Relaxed structures: P63/mmc Ta2GaC(0001) on Fm-3m MgO(100)

8 cells of Ta2GaC(0001) on 7 of MgO(100), with [11-20] along [011]; the film is strained by −3.5% and −4.4% in the plane and +3.4% along its normal. The learned potential PET-MAD placed the film on the substrate, for up to three pairs of terminations. DFT then relaxed up to 6 Å on each side of the interface, with the rest of the substrate held and the rest of the film rigid, and the same atoms of each slab alone.

The interface (16 C, 16 Ga, 63 Mg, 63 O and 32 Ta atoms), relaxed in r2SCAN+rVV10:
190
Lattice="2.9591 0 0 0 20.7135 0 0 0 44.8" pbc="T T F"
Mg 2.956 0 6.733
O 1.477 1.479 6.717
Mg 2.956 2.959 6.733
O 1.477 4.438 6.717
Mg 2.956 5.918 6.733
O 1.477 7.397 6.717
Mg 2.956 8.877 6.733
O 1.477 10.356 6.717
Mg 2.956 11.836 6.733
O 1.477 13.316 6.717
Mg 2.956 14.795 6.733
O 1.477 16.275 6.717
Mg 2.956 17.754 6.733
O 1.477 19.234 6.717
O 2.956 0 8.84
Mg 1.477 1.479 8.821
O 2.956 2.958 8.84
Mg 1.477 4.439 8.821
O 2.956 5.918 8.84
Mg 1.477 7.397 8.821
O 2.956 8.877 8.84
Mg 1.477 10.357 8.821
O 2.956 11.836 8.84
Mg 1.477 13.316 8.821
O 2.956 14.795 8.84
Mg 1.477 16.275 8.821
O 2.956 17.754 8.84
Mg 1.477 19.234 8.821
Mg 2.957 0 10.916
O 1.478 1.479 10.933
Mg 2.957 2.959 10.916
O 1.478 4.438 10.933
Mg 2.957 5.918 10.916
O 1.478 7.397 10.933
Mg 2.957 8.877 10.916
O 1.478 10.356 10.933
Mg 2.957 11.836 10.916
O 1.478 13.315 10.933
Mg 2.957 14.795 10.916
O 1.478 16.274 10.933
Mg 2.957 17.754 10.916
O 1.478 19.233 10.933
O 0 0 13.016
Mg 1.48 1.48 13.016
O 0 2.959 13.016
Mg 1.48 4.439 13.016
O 0 5.918 13.016
Mg 1.48 7.398 13.016
O 0 8.877 13.016
Mg 1.48 10.357 13.016
O 0 11.836 13.016
Mg 1.48 13.316 13.016
O 0 14.795 13.016
Mg 1.48 16.275 13.016
O 0 17.754 13.016
Mg 1.48 19.234 13.016
Mg 0 0 15.108
O 1.48 1.48 15.108
Mg 0 2.959 15.108
O 1.48 4.439 15.108
Mg 0 5.918 15.108
O 1.48 7.398 15.108
Mg 0 8.877 15.108
O 1.48 10.357 15.108
Mg 0 11.836 15.108
O 1.48 13.316 15.108
Mg 0 14.795 15.108
O 1.48 16.275 15.108
Mg 0 17.754 15.108
O 1.48 19.234 15.108
O 0 0 17.2
Mg 1.48 1.48 17.2
O 0 2.959 17.2
Mg 1.48 4.439 17.2
O 0 5.918 17.2
Mg 1.48 7.398 17.2
O 0 8.877 17.2
Mg 1.48 10.357 17.2
O 0 11.836 17.2
Mg 1.48 13.316 17.2
O 0 14.795 17.2
Mg 1.48 16.275 17.2
O 0 17.754 17.2
Mg 1.48 19.234 17.2
Mg 0 0.009 19.307
O 1.479 1.5 19.298
Mg 2.958 2.964 19.299
O 1.478 4.454 19.301
Mg 2.957 5.92 19.29
O 1.477 7.399 19.294
Mg 2.957 8.874 19.289
O 1.477 10.345 19.303
Mg 2.956 11.834 19.301
O 1.477 13.299 19.307
Mg 2.958 14.789 19.315
O 1.48 16.258 19.309
Mg 0.001 17.754 19.314
O 1.48 19.245 19.3
O 2.958 0.058 21.399
Mg 1.476 1.513 21.405
O 2.956 3 21.405
Mg 1.478 4.457 21.398
O 2.956 5.949 21.404
Mg 1.473 7.397 21.378
O 2.955 8.849 21.405
Mg 1.476 10.334 21.395
O 2.952 11.803 21.411
Mg 1.472 13.287 21.418
O 2.956 14.735 21.433
Mg 1.482 16.273 21.425
O 0.004 17.753 21.382
Mg 1.483 19.242 21.405
O 1.492 19.281 23.436
Mg 0.017 0.052 23.503
Mg 2.942 3.013 23.522
O 1.496 4.516 23.51
Mg 2.955 5.961 23.499
Mg 2.954 8.832 23.51
O 1.491 10.286 23.496
Mg 2.936 11.757 23.507
O 1.489 16.25 23.465
Mg 2.95 17.773 23.534
O 1.454 1.591 23.557
O 1.452 7.394 23.588
O 1.443 13.175 23.614
Mg 0.013 14.757 23.55
Ta 1.356 7.425 26.068
Ta 1.365 12.772 26.059
Ta 1.354 2.083 26.15
Ta 2.801 4.685 26.215
Ta 2.804 10.056 26.236
Ta 1.349 17.733 26.45
Ta 2.815 15.217 26.487
Ta 2.808 20.234 26.464
C 1.329 5.632 27.396
C 2.822 8.223 27.411
C 1.329 10.878 27.443
C 2.819 2.99 27.476
C 2.828 13.397 27.528
C 1.332 0.457 27.617
C 1.336 16.014 27.722
C 2.822 18.563 27.725
Ta 2.812 6.491 28.718
Ta 1.337 9.066 28.745
Ta 1.335 3.909 28.771
Ta 2.813 11.647 28.782
Ta 2.814 1.352 28.858
Ta 1.341 14.208 28.87
Ta 2.816 16.852 28.966
Ta 1.338 19.466 28.952
Ga 1.335 2.193 31.063
Ga 2.814 4.782 31.063
Ga 1.335 7.372 31.063
Ga 2.814 9.961 31.063
Ga 1.335 12.55 31.063
Ga 2.814 15.139 31.063
Ga 1.335 17.728 31.063
Ga 2.814 20.317 31.063
Ta 2.816 1.324 33.267
Ta 1.337 3.913 33.267
Ta 2.816 6.503 33.267
Ta 1.337 9.092 33.267
Ta 2.816 11.681 33.267
Ta 1.337 14.27 33.267
Ta 2.816 16.859 33.267
Ta 1.337 19.449 33.267
C 1.339 0.456 34.57
C 2.818 3.046 34.57
C 1.339 5.635 34.57
C 2.818 8.224 34.57
C 1.339 10.813 34.57
C 2.818 13.402 34.57
C 1.339 15.991 34.57
C 2.818 18.581 34.57
Ta 1.339 2.18 35.862
Ta 2.819 4.77 35.862
Ta 1.339 7.359 35.862
Ta 2.819 9.948 35.862
Ta 1.339 12.537 35.862
Ta 2.819 15.126 35.862
Ta 1.339 17.716 35.862
Ta 2.819 20.305 35.862
Ga 2.816 1.319 38.08
Ga 1.336 3.909 38.08
Ga 2.816 6.498 38.08
Ga 1.336 9.087 38.08
Ga 2.816 11.676 38.08
Ga 1.336 14.265 38.08
Ga 2.816 16.855 38.08
Ga 1.336 19.444 38.08

The strained slab of P63/mmc Ta2GaC(0001) alone (16 C, 16 Ga and 32 Ta atoms), relaxed in r2SCAN+rVV10:
64
Lattice="2.9591 0 0 0 20.7135 0 0 0 25.6" pbc="T T F"
Ta 1.297 2.205 6.932
Ta 2.777 4.794 6.932
Ta 1.297 7.383 6.932
Ta 2.777 9.973 6.932
Ta 1.297 12.562 6.932
Ta 2.777 15.151 6.932
Ta 1.297 17.74 6.932
Ta 2.777 20.329 6.932
C 1.297 0.476 8.185
C 2.776 3.065 8.185
C 1.297 5.655 8.185
C 2.776 8.244 8.185
C 1.297 10.833 8.185
C 2.776 13.422 8.185
C 1.297 16.011 8.185
C 2.776 18.6 8.185
Ta 2.776 1.338 9.476
Ta 1.297 3.927 9.476
Ta 2.776 6.516 9.476
Ta 1.297 9.105 9.476
Ta 2.776 11.695 9.476
Ta 1.297 14.284 9.476
Ta 2.776 16.873 9.476
Ta 1.297 19.462 9.476
Ga 1.296 2.215 11.699
Ga 2.776 4.804 11.699
Ga 1.296 7.394 11.699
Ga 2.776 9.983 11.699
Ga 1.296 12.572 11.699
Ga 2.776 15.161 11.699
Ga 1.296 17.75 11.699
Ga 2.776 20.34 11.699
Ta 2.777 1.346 13.903
Ta 1.298 3.936 13.903
Ta 2.777 6.525 13.903
Ta 1.298 9.114 13.903
Ta 2.777 11.703 13.903
Ta 1.298 14.292 13.903
Ta 2.777 16.881 13.903
Ta 1.298 19.471 13.903
C 1.3 0.478 15.206
C 2.779 3.068 15.206
C 1.3 5.657 15.206
C 2.779 8.246 15.206
C 1.3 10.835 15.206
C 2.779 13.424 15.206
C 1.3 16.014 15.206
C 2.779 18.603 15.206
Ta 1.3 2.203 16.497
Ta 2.78 4.792 16.497
Ta 1.3 7.381 16.497
Ta 2.78 9.97 16.497
Ta 1.3 12.559 16.497
Ta 2.78 15.149 16.497
Ta 1.3 17.738 16.497
Ta 2.78 20.327 16.497
Ga 2.777 1.342 18.716
Ga 1.297 3.931 18.716
Ga 2.777 6.52 18.716
Ga 1.297 9.109 18.716
Ga 2.777 11.698 18.716
Ga 1.297 14.287 18.716
Ga 2.777 16.877 18.716
Ga 1.297 19.466 18.716

The interface (16 C, 16 Ga, 63 Mg, 63 O and 32 Ta atoms), relaxed in r2SCAN+rVV10:
190
Lattice="2.9591 0 0 0 20.7135 0 0 0 44.8" pbc="T T F"
Mg 2.956 0 6.575
O 1.477 1.479 6.559
Mg 2.956 2.959 6.575
O 1.477 4.438 6.559
Mg 2.956 5.918 6.575
O 1.477 7.397 6.559
Mg 2.956 8.877 6.575
O 1.477 10.356 6.559
Mg 2.956 11.836 6.575
O 1.477 13.316 6.559
Mg 2.956 14.795 6.575
O 1.477 16.275 6.559
Mg 2.956 17.754 6.575
O 1.477 19.234 6.559
O 2.956 0 8.681
Mg 1.477 1.479 8.663
O 2.956 2.958 8.681
Mg 1.477 4.439 8.663
O 2.956 5.918 8.681
Mg 1.477 7.397 8.663
O 2.956 8.877 8.681
Mg 1.477 10.357 8.663
O 2.956 11.836 8.681
Mg 1.477 13.316 8.663
O 2.956 14.795 8.681
Mg 1.477 16.275 8.663
O 2.956 17.754 8.681
Mg 1.477 19.234 8.663
Mg 2.957 0 10.757
O 1.478 1.479 10.775
Mg 2.957 2.959 10.757
O 1.478 4.438 10.775
Mg 2.957 5.918 10.757
O 1.478 7.397 10.775
Mg 2.957 8.877 10.757
O 1.478 10.356 10.775
Mg 2.957 11.836 10.757
O 1.478 13.315 10.775
Mg 2.957 14.795 10.757
O 1.478 16.274 10.775
Mg 2.957 17.754 10.757
O 1.478 19.233 10.775
O 0 0 12.857
Mg 1.48 1.48 12.857
O 0 2.959 12.857
Mg 1.48 4.439 12.857
O 0 5.918 12.857
Mg 1.48 7.398 12.857
O 0 8.877 12.857
Mg 1.48 10.357 12.857
O 0 11.836 12.857
Mg 1.48 13.316 12.857
O 0 14.795 12.857
Mg 1.48 16.275 12.857
O 0 17.754 12.857
Mg 1.48 19.234 12.857
Mg 0 0 14.95
O 1.48 1.48 14.95
Mg 0 2.959 14.95
O 1.48 4.439 14.95
Mg 0 5.918 14.95
O 1.48 7.398 14.95
Mg 0 8.877 14.95
O 1.48 10.357 14.95
Mg 0 11.836 14.95
O 1.48 13.316 14.95
Mg 0 14.795 14.95
O 1.48 16.275 14.95
Mg 0 17.754 14.95
O 1.48 19.234 14.95
O 0 0 17.042
Mg 1.48 1.48 17.042
O 0 2.959 17.042
Mg 1.48 4.439 17.042
O 0 5.918 17.042
Mg 1.48 7.398 17.042
O 0 8.877 17.042
Mg 1.48 10.357 17.042
O 0 11.836 17.042
Mg 1.48 13.316 17.042
O 0 14.795 17.042
Mg 1.48 16.275 17.042
O 0 17.754 17.042
Mg 1.48 19.234 17.042
Mg 0.003 0.009 19.147
O 1.482 1.466 19.135
Mg 0.003 2.961 19.142
O 1.482 4.427 19.13
Mg 0.002 5.916 19.138
O 1.482 7.405 19.128
Mg 0.002 8.879 19.142
O 1.482 10.374 19.135
Mg 0.003 14.79 19.138
O 1.483 16.277 19.149
Mg 0.003 17.76 19.136
Mg 0.003 11.829 19.151
O 1.482 13.345 19.162
O 1.483 19.206 19.16
Mg 1.485 1.484 21.244
O 0.005 2.937 21.238
Mg 1.484 4.438 21.238
O 0.004 5.909 21.199
Mg 1.484 7.398 21.226
O 0.004 8.902 21.226
O 0.005 11.855 21.235
Mg 1.485 16.277 21.2
O 0.006 20.7 21.223
Mg 1.484 10.355 21.252
Mg 1.485 13.313 21.265
O 0.006 14.861 21.321
O 0.006 17.696 21.328
Mg 1.486 19.238 21.259
Mg 0.008 0.004 23.325
O 1.486 4.44 23.311
Mg 0.006 5.925 23.307
O 1.485 7.388 23.261
O 1.487 13.334 23.298
O 1.488 19.245 23.292
O 1.487 1.442 23.367
Mg 0.006 2.977 23.375
Mg 0.006 8.851 23.36
O 1.486 10.385 23.375
Mg 0.007 11.834 23.357
Mg 0.009 14.712 23.453
Mg 0.009 17.853 23.47
O 1.491 16.259 23.874
Ga 1.496 16.314 25.933
Ga 1.5 0.988 26.161
Ga 1.493 5.993 26.238
Ga 0.026 8.392 26.212
Ga 1.502 11.119 26.208
Ga 0.022 13.39 26.219
Ga 0.024 18.745 26.181
Ga 0.029 3.253 26.28
Ta 0.023 15.378 28.235
Ta 0.025 20.562 28.349
Ta 0.025 5.012 28.442
Ta 0.024 10.188 28.427
Ta 1.504 17.952 28.437
Ta 1.505 2.425 28.541
Ta 1.504 7.602 28.524
Ta 1.502 12.787 28.516
C 1.503 14.542 29.65
C 0.025 1.54 29.75
C 1.504 9.349 29.746
C 0.023 11.923 29.747
C 0.024 17.079 29.661
C 1.504 19.684 29.666
C 1.504 4.155 29.757
C 0.024 6.739 29.765
Ta 1.505 0.669 31.009
Ta 0.025 3.281 31.046
Ta 1.504 5.877 31.032
Ta 0.024 8.485 31.038
Ta 1.503 11.075 31.025
Ta 0.024 13.689 30.991
Ta 1.504 16.245 30.957
Ta 0.025 18.822 30.979
Ga 1.504 2.412 33.232
Ga 0.024 5.001 33.232
Ga 1.504 7.59 33.232
Ga 0.024 10.179 33.232
Ga 1.504 12.769 33.232
Ga 0.024 15.358 33.232
Ga 1.504 17.947 33.232
Ga 0.024 20.536 33.232
Ta 1.507 0.699 35.427
Ta 0.027 3.289 35.427
Ta 1.507 5.878 35.427
Ta 0.027 8.467 35.427
Ta 1.507 11.056 35.427
Ta 0.027 13.645 35.427
Ta 1.507 16.235 35.427
Ta 0.027 18.824 35.427
C 0.028 1.565 36.744
C 1.508 4.154 36.744
C 0.028 6.743 36.744
C 1.508 9.332 36.744
C 0.028 11.922 36.744
C 1.508 14.511 36.744
C 0.028 17.1 36.744
C 1.508 19.689 36.744
Ta 1.504 2.43 38.048
Ta 0.025 5.019 38.048
Ta 1.504 7.608 38.048
Ta 0.025 10.197 38.048
Ta 1.504 12.786 38.048
Ta 0.025 15.376 38.048
Ta 1.504 17.965 38.048
Ta 0.025 20.554 38.048

The strained slab of P63/mmc Ta2GaC(0001) alone (16 C, 16 Ga and 32 Ta atoms), relaxed in r2SCAN+rVV10:
64
Lattice="2.9591 0 0 0 20.7135 0 0 0 25.6" pbc="T T F"
Ga 1.175 0.732 6.838
Ga 2.654 3.321 6.838
Ga 1.175 5.911 6.838
Ga 2.654 8.5 6.838
Ga 1.175 11.089 6.838
Ga 2.654 13.678 6.838
Ga 1.175 16.267 6.838
Ga 2.654 18.857 6.838
Ta 1.175 2.456 9.106
Ta 2.655 5.045 9.106
Ta 1.175 7.634 9.106
Ta 2.655 10.223 9.106
Ta 1.175 12.813 9.106
Ta 2.655 15.402 9.106
Ta 1.175 17.991 9.106
Ta 2.655 20.58 9.106
C 2.655 1.593 10.392
C 1.175 4.182 10.392
C 2.655 6.771 10.392
C 1.175 9.36 10.392
C 2.655 11.949 10.392
C 1.175 14.539 10.392
C 2.655 17.128 10.392
C 1.175 19.717 10.392
Ta 1.175 0.733 11.683
Ta 2.654 3.322 11.683
Ta 1.175 5.912 11.683
Ta 2.654 8.501 11.683
Ta 1.175 11.09 11.683
Ta 2.654 13.679 11.683
Ta 1.175 16.268 11.683
Ta 2.654 18.858 11.683
Ga 1.174 2.442 13.902
Ga 2.653 5.031 13.902
Ga 1.174 7.62 13.902
Ga 2.653 10.209 13.902
Ga 1.174 12.798 13.902
Ga 2.653 15.387 13.902
Ga 1.174 17.977 13.902
Ga 2.653 20.566 13.902
Ta 1.177 0.729 16.097
Ta 2.656 3.318 16.097
Ta 1.177 5.907 16.097
Ta 2.656 8.497 16.097
Ta 1.177 11.086 16.097
Ta 2.656 13.675 16.097
Ta 1.177 16.264 16.097
Ta 2.656 18.853 16.097
C 2.657 1.595 17.413
C 1.177 4.184 17.413
C 2.657 6.773 17.413
C 1.177 9.362 17.413
C 2.657 11.951 17.413
C 1.177 14.54 17.413
C 2.657 17.13 17.413
C 1.177 19.719 17.413
Ta 1.174 2.459 18.718
Ta 2.654 5.049 18.718
Ta 1.174 7.638 18.718
Ta 2.654 10.227 18.718
Ta 1.174 12.816 18.718
Ta 2.654 15.405 18.718
Ta 1.174 17.994 18.718
Ta 2.654 20.584 18.718
